Relaxed structures: Fm-3m Cu(110) on Im-3 IrAs3(110)

6 cells of Cu(110) on 1 of IrAs3(110), with [1-14] along [1-1-1]; the film is strained by −2.9% and −2.9% in the plane and +3.0% along its normal. The learned potential PET-MAD placed the film on the substrate, for up to three pairs of terminations. DFT then relaxed up to 6 Å on each side of the interface, with the rest of the substrate held and the rest of the film rigid, and the same atoms of each slab alone.

The interface (As48Cu60Ir16), relaxed in r2SCAN+rVV10:
124
Lattice="7.3547 0 0 -2.4516 6.9341 0 0 0 50.4" pbc="T T F"
As 1.724 3.835 7.225
Ir 3.681 5.108 7.16
As 3.158 1.511 7.941
As 4.76 3.237 7.984
As 0.355 4.961 8.822
As 0.091 1.532 8.922
As 3.431 6.472 9.053
Ir 3.649 0.026 9.918
Ir -1.178 3.45 9.933
As 1.409 0.552 10.755
As 4.884 5.376 10.776
As 4.877 1.761 11.13
As 0.047 3.671 12.016
As 1.456 5.69 12.005
As 6.362 0.702 12.945
Ir 1.226 1.734 12.903
As 3.445 2.765 12.86
Ir 3.677 5.2 12.903
As -1.458 4.722 13.817
As -0.035 6.735 13.817
As 4.938 1.709 14.689
As 0.993 2.915 15.033
As 2.486 5.026 15.033
Ir 3.677 0 15.905
Ir -1.226 3.467 15.905
As 2.417 1.908 16.777
As 3.91 4.019 16.777
As -0.035 5.225 17.122
As 4.938 0.199 17.994
As 6.362 2.212 17.994
Ir 1.226 1.734 18.908
Ir 3.677 5.2 18.908
As -1.458 6.232 18.865
As 1.458 4.169 18.95
As 3.445 1.255 19.822
As 4.869 3.268 19.822
As 0.035 5.176 20.694
As 0.035 1.559 21.038
As 3.445 6.382 21.038
Ir 3.677 0 21.91
Ir -1.226 3.467 21.91
As 1.458 0.552 22.782
As 4.869 5.375 22.782
As 4.869 1.758 23.127
As 0.035 3.666 23.998
As 1.458 5.679 23.998
Ir 1.226 1.734 24.913
As 3.445 2.765 24.87
Ir 3.677 5.2 24.913
As 6.362 0.702 24.955
As -1.455 4.73 25.811
As -0.033 6.733 25.82
As 4.912 1.717 26.68
As 0.991 2.925 27.036
As 2.48 5.01 27.047
Ir 6.119 3.479 27.872
Ir 1.217 6.92 27.89
As 2.377 1.868 28.815
As 3.909 4.001 28.818
As 0.055 5.167 29.186
As 6.422 2.196 29.896
As 4.993 0.114 29.975
Ir 1.154 1.71 30.889
Cu 3.742 5.216 30.9
As -1.391 6.176 30.904
Cu 3.482 2.686 30.997
Cu 1.318 4.389 31.33
Cu 3.219 0.174 31.711
Cu 5.573 3.549 31.824
Cu 6.235 1.04 32.02
Cu -0.472 5.233 32.997
Cu 0.265 2.867 33.061
Cu 3.365 3.975 33.057
Cu 2.563 6.215 33.068
Cu 1.074 0.562 33.178
Cu 4.252 1.75 33.188
Cu 4.682 5.725 34.312
Cu 6.326 1.11 34.427
Cu 2.232 2.273 34.449
Cu 5.543 3.473 34.354
Cu 1.408 4.563 34.411
Cu 0.635 6.91 34.431
Cu -0.627 5.174 35.644
Cu 1.006 0.523 35.696
Cu 4.307 1.714 35.698
Cu 0.185 2.85 35.698
Cu 3.483 4.013 35.659
Cu 2.662 6.31 35.669
Cu 6.329 1.118 36.994
Cu 2.243 2.275 36.985
Cu 5.515 3.442 36.981
Cu 1.421 4.593 36.983
Cu 4.695 5.735 36.972
Cu 0.61 6.897 36.984
Cu 1.018 0.544 38.293
Cu 4.287 1.7 38.293
Cu 0.201 2.856 38.293
Cu 3.47 4.011 38.293
Cu -0.616 5.167 38.293
Cu 2.652 6.323 38.293
Cu 6.33 1.123 39.566
Cu 2.244 2.278 39.566
Cu 5.513 3.434 39.566
Cu 1.427 4.59 39.566
Cu 4.695 5.745 39.566
Cu 0.609 6.901 39.566
Cu 1.017 0.548 40.838
Cu 4.286 1.703 40.838
Cu 0.2 2.859 40.838
Cu 3.469 4.015 40.838
Cu -0.617 5.17 40.838
Cu 2.651 6.326 40.838
Cu 6.328 1.124 42.152
Cu 2.242 2.28 42.152
Cu 5.51 3.436 42.152
Cu 1.425 4.591 42.152
Cu 4.693 5.747 42.152
Cu 0.607 6.903 42.152
Cu 1.016 0.547 43.349
Cu 4.285 1.702 43.349
Cu 0.199 2.858 43.349
Cu 3.467 4.014 43.349
Cu -0.619 5.169 43.349
Cu 2.65 6.325 43.349

The strained slab of Fm-3m Cu(110) alone (Cu60), relaxed in r2SCAN+rVV10:
60
Lattice="7.3547 0 0 -2.4516 6.9341 0 0 0 25.6" pbc="T T F"
Cu 6.321 1.114 7.02
Cu 2.237 2.27 7.02
Cu 5.504 3.425 7.02
Cu 1.421 4.582 7.02
Cu 4.686 5.737 7.02
Cu 0.603 6.893 7.02
Cu 1.01 0.536 8.222
Cu 4.279 1.692 8.224
Cu 0.193 2.848 8.222
Cu 3.462 4.003 8.223
Cu -0.624 5.159 8.221
Cu 2.645 6.315 8.225
Cu 6.323 1.115 9.539
Cu 2.236 2.27 9.538
Cu 5.506 3.426 9.539
Cu 1.419 4.582 9.538
Cu 4.689 5.737 9.538
Cu 0.601 6.893 9.539
Cu 1.01 0.537 10.822
Cu 4.279 1.693 10.822
Cu 0.193 2.848 10.822
Cu 3.462 4.004 10.821
Cu -0.624 5.16 10.822
Cu 2.645 6.315 10.822
Cu 6.322 1.115 12.135
Cu 2.237 2.27 12.135
Cu 5.505 3.426 12.135
Cu 1.419 4.582 12.135
Cu 4.688 5.737 12.135
Cu 0.602 6.893 12.135
Cu 1.011 0.537 13.441
Cu 4.28 1.692 13.441
Cu 0.194 2.848 13.441
Cu 3.462 4.004 13.441
Cu -0.624 5.16 13.441
Cu 2.645 6.315 13.441
Cu 6.322 1.115 14.713
Cu 2.236 2.271 14.713
Cu 5.505 3.427 14.713
Cu 1.419 4.582 14.713
Cu 4.688 5.738 14.713
Cu 0.602 6.894 14.713
Cu 1.01 0.54 15.986
Cu 4.278 1.696 15.986
Cu 0.192 2.852 15.986
Cu 3.461 4.007 15.986
Cu -0.625 5.163 15.986
Cu 2.644 6.319 15.986
Cu 6.32 1.117 17.299
Cu 2.234 2.273 17.299
Cu 5.503 3.428 17.299
Cu 1.417 4.584 17.299
Cu 4.686 5.74 17.299
Cu 0.6 6.895 17.299
Cu 1.009 0.539 18.496
Cu 4.277 1.695 18.496
Cu 0.191 2.851 18.496
Cu 3.46 4.006 18.496
Cu -0.626 5.162 18.496
Cu 2.643 6.318 18.496

The interface (As48Cu60Ir16), relaxed in r2SCAN+rVV10:
124
Lattice="7.3547 0 0 -2.4516 6.9341 0 0 0 50.4" pbc="T T F"
Ir 3.688 0.1 7.123
As 2.456 2.018 7.635
As 4.208 3.751 7.702
As 0.09 5.174 7.955
As 4.979 0.222 9.019
As 6.2 2.348 8.953
As -1.398 6.207 9.697
Ir 1.21 1.759 9.765
As 1.498 4.181 9.84
Ir 3.728 5.164 9.79
As 3.383 1.268 10.749
As 4.817 3.272 10.8
As 0.047 5.165 11.571
As 0.03 1.555 11.921
As 3.457 6.378 11.931
Ir 3.677 0 12.81
Ir -1.226 3.467 12.81
As 1.458 0.552 13.682
As 4.869 5.375 13.682
As 4.869 1.758 14.027
As 0.035 3.666 14.899
As 1.458 5.679 14.899
Ir 1.226 1.734 15.813
As 3.445 2.765 15.77
Ir 3.677 5.2 15.813
As 6.362 0.702 15.855
As -1.458 4.722 16.727
As -0.035 6.735 16.727
As 4.938 1.709 17.599
As 0.993 2.915 17.944
As 2.486 5.026 17.944
Ir 3.677 0 18.815
Ir -1.226 3.467 18.815
As 2.417 1.908 19.687
As 3.91 4.019 19.687
As -0.035 5.225 20.032
As 4.938 0.199 20.904
As 6.362 2.212 20.904
Ir 1.226 1.734 21.818
Ir 3.677 5.2 21.818
As -1.458 6.232 21.776
As 1.458 4.169 21.86
As 3.445 1.255 22.732
As 4.869 3.268 22.732
As 0.035 5.176 23.604
As 0.035 1.559 23.949
As 3.445 6.382 23.949
Ir 3.677 0 24.82
Ir -1.226 3.467 24.82
As 1.459 0.55 25.721
As 4.867 5.389 25.663
As 4.865 1.757 26.034
As 0.098 3.652 26.855
As 1.484 5.685 26.951
As 3.396 2.788 27.712
Ir 3.715 5.217 27.775
As 6.333 0.72 27.896
Ir 1.206 1.728 27.856
As -1.372 4.789 28.519
As 0.007 6.748 28.874
As 4.806 1.793 29.548
As 0.883 2.837 30.079
As 3.369 4.581 30.197
Ir 5.958 3.668 30.598
Cu -0.231 5.96 31.373
Cu 2.183 1.815 31.804
Cu 4.707 5.653 31.845
Cu 2.189 5.755 31.816
Cu -0.26 1.724 31.893
Cu 4.624 1.79 31.914
Cu 0.885 3.84 32.824
Cu 3.383 3.748 32.973
Cu 5.835 3.74 33.125
Cu 0.993 0.206 33.235
Cu 3.376 0.233 33.241
Cu 5.874 0.23 33.297
Cu -0.269 2.04 34.419
Cu 4.607 2.034 34.42
Cu 2.155 2.089 34.352
Cu -0.274 5.389 34.42
Cu 2.154 5.376 34.399
Cu 4.617 5.414 34.471
Cu 0.951 0.27 35.71
Cu 3.385 0.256 35.712
Cu 5.831 0.255 35.749
Cu 0.936 3.712 35.725
Cu 3.392 3.725 35.728
Cu 5.842 3.713 35.74
Cu -0.29 1.983 37.026
Cu 2.165 1.991 37.005
Cu 4.605 1.99 37.013
Cu -0.286 5.459 37.017
Cu 2.163 5.451 37.012
Cu 4.623 5.462 37.034
Cu 0.938 0.255 38.333
Cu 3.389 0.255 38.333
Cu 5.841 0.255 38.333
Cu 0.938 3.722 38.333
Cu 3.389 3.722 38.333
Cu 5.841 3.722 38.333
Cu -0.288 1.989 39.606
Cu 2.164 1.989 39.606
Cu 4.615 1.989 39.606
Cu -0.288 5.456 39.606
Cu 2.164 5.456 39.606
Cu 4.615 5.456 39.606
Cu 0.941 0.255 40.879
Cu 3.393 0.255 40.879
Cu 5.844 0.255 40.879
Cu 0.941 3.722 40.879
Cu 3.393 3.722 40.879
Cu 5.844 3.722 40.879
Cu -0.285 1.987 42.192
Cu 2.166 1.987 42.192
Cu 4.618 1.987 42.192
Cu -0.285 5.454 42.192
Cu 2.166 5.454 42.192
Cu 4.618 5.454 42.192
Cu 0.941 0.254 43.389
Cu 3.392 0.254 43.389
Cu 5.844 0.254 43.389
Cu 0.941 3.721 43.389
Cu 3.392 3.721 43.389
Cu 5.844 3.721 43.389
